Relaxed point defects in Ag2MgGeSe4 (I-4)

Each is one defect in a periodic cell, named by the atoms that it adds and removes. Nearby atoms may have rearranged, and its site needn't be the most stable one. Unless it was free, the lattice is the bulk crystal's, which may come from another functional.

N in place of one Se atom (Ag12Ge6Mg6NSe23, charge +1), relaxed in HSE06:
48
Lattice="2.9984 -8.9953 -5.6554 2.9984 8.9953 -5.6554 8.9953 -2.9984 5.6554" pbc="T T T"
Ge 8.932 0.036 -8.376
Ag 5.62 -2.576 -7.913
Se 4.364 1.416 -7.234
Se 4.474 -4.745 -7.081
Se 7.501 -1.104 -6.874
Ag 8.938 -3.03 -5.831
Ag 3.008 -8.914 -5.657
Ag 3.127 -2.915 -5.718
Mg 6.095 -6.022 -5.578
Mg 5.993 0.503 -5.438
Ag 8.54 2.665 -5.321
Se 5.107 3.73 -4.685
Se 10.726 -1.705 -4.371
N 6.467 2.272 -4.442
Se 4.805 -1.507 -4.255
Se 4.673 -7.582 -4.16
Se 7.44 -4.38 -4.171
Se 13.367 -4.411 -4.233
Ge 12.028 -3.012 -2.901
Ge 6.106 -2.927 -2.872
Ag 3.112 -5.9 -2.762
Ag 3.025 -0.151 -2.831
Ag 8.95 -6.054 -2.678
Ge 6.085 2.8 -2.7
Ag 9.445 -0.324 -2.609
Se 7.439 4.313 -1.574
Se 10.566 -10.302 -1.471
Se 4.78 -4.271 -1.456
Se 10.628 -4.312 -1.502
Se 7.434 -1.526 -1.482
Se 10.535 1.745 -1.537
Se 1.362 -1.673 -1.432
Se 4.629 1.525 -1.412
Se 7.24 -7.563 -1.302
Ag 11.701 -0.109 -0.159
Mg 3.084 -3 -0.092
Mg 9.016 -8.893 0
Mg 8.959 -3.01 -0.047
Mg 8.943 2.986 0.045
Ag 5.935 -0.143 0.229
Se 7.62 -4.759 1.303
Se 10.435 -7.345 1.457
Se 10.316 -1.489 1.522
Se 7.641 1.383 1.534
Se 4.223 -1.49 1.649
Ag 6.209 -3.029 2.694
Ge 9.033 -5.982 2.761
Ge 9.019 -0.02 2.843

N in place of one Se atom (Ag12Ge6Mg6NSe23, atomic moments summing to 0.8 μB), loosely relaxed in HSE06:
48
Lattice="2.9984 -8.9953 -5.6554 2.9984 8.9953 -5.6554 8.9953 -2.9984 5.6554" pbc="T T T"
Ag 6.107 -2.994 -8.429
Ge 8.983 0.022 -8.435
Ag 6.071 3.03 -8.361
Se 4.428 -4.677 -7.149
Se 7.565 -1.224 -7.009
Se 4.414 1.367 -7.043
Mg 6.066 -6.032 -5.714
Ag 3.019 -3.005 -5.657
Ag 9.088 -3.004 -5.748
Ag 2.989 -8.956 -5.627
Mg 11.988 -0.002 -5.641
Mg 6.126 0.283 -5.363
Ag 8.657 2.514 -5.277
Se 4.688 -7.565 -4.176
Se 7.393 -4.401 -4.223
Se 4.732 -1.611 -4.224
Se 4.742 4.311 -4.233
Se 13.341 -4.384 -4.138
Se 10.624 -1.555 -4.118
N 6.992 1.655 -4.099
Ag 8.644 0.353 -3.198
Ge 6.108 2.807 -2.967
Ge 6.044 -3.019 -2.86
Ag 2.997 -0.058 -2.852
Ag 8.993 -5.997 -2.78
Ge 12.016 -2.962 -2.784
Se 7.467 -1.537 -1.646
Se 10.491 1.648 -1.603
Se 7.417 4.243 -1.579
Se 10.564 -10.339 -1.501
Se 1.346 -1.676 -1.481
Se 4.652 1.584 -1.538
Se 7.329 -7.59 -1.378
Se 10.609 -4.314 -1.443
Se 4.759 -4.358 -1.342
Mg 8.96 -2.953 -0.051
Mg 3.01 -3.002 -0.037
Ag 5.996 -0.079 0.007
Ag 11.926 0.089 -0.048
Mg 9 3.017 0.006
Se 7.619 -4.721 1.294
Se 10.382 -7.422 1.499
Se 4.305 -1.408 1.521
Se 10.32 -1.404 1.453
Se 7.641 1.399 1.471
Ge 8.975 -6.004 2.765
Ag 6.063 -3.084 2.756
Ge 8.99 -0.005 2.816

N in place of one Se atom (Ag12Ge6Mg6NSe23, charge -1), loosely relaxed in HSE06:
48
Lattice="2.9984 -8.9953 -5.6554 2.9984 8.9953 -5.6554 8.9953 -2.9984 5.6554" pbc="T T T"
Ag 5.986 0.024 -11.285
Ag 6.107 -2.998 -8.442
Ge 9 0.004 -8.439
Ag 6.075 3.013 -8.344
Se 4.414 -4.68 -7.131
Se 7.571 -1.231 -7.02
Se 4.433 1.33 -7.043
Mg 6.069 -6.042 -5.713
Ag 9.097 -3 -5.737
Ag 3.018 -2.992 -5.645
Mg 11.976 -0.005 -5.64
Mg 6.199 0.301 -5.353
Ag 8.676 2.555 -5.28
Se 4.693 -7.585 -4.178
Se 7.378 -4.405 -4.231
Se 13.337 -4.404 -4.15
Se 4.758 -1.605 -4.249
Se 4.705 4.367 -4.2
Se 10.628 -1.559 -4.113
N 7.005 1.657 -4.139
Ag 8.664 0.437 -3.138
Ge 6.141 2.782 -3.057
Ag 3.054 -0.06 -2.857
Ag 8.976 -6.008 -2.786
Ge 6.046 -3.005 -2.846
Ge 12.023 -2.963 -2.794
Se 7.481 -1.599 -1.593
Se 10.537 1.639 -1.569
Se 7.4 4.238 -1.582
Se 10.562 -10.343 -1.501
Se 10.612 -4.323 -1.458
Se 1.372 -1.657 -1.498
Se 4.648 1.632 -1.547
Se 7.336 -7.598 -1.388
Se 4.739 -4.337 -1.378
Mg 2.998 -3.02 -0.034
Mg 8.957 -2.983 -0.037
Ag 6.013 -0.058 -0.037
Ag 11.97 0.062 -0.025
Mg 8.997 3.012 -0.027
Se 7.625 -4.733 1.32
Se 10.384 -7.43 1.497
Se 4.326 -1.404 1.498
Se 10.324 -1.415 1.461
Se 7.652 1.395 1.469
Ge 8.989 -6.009 2.781
Ag 6.052 -3.1 2.769
Ge 8.999 -0.009 2.819
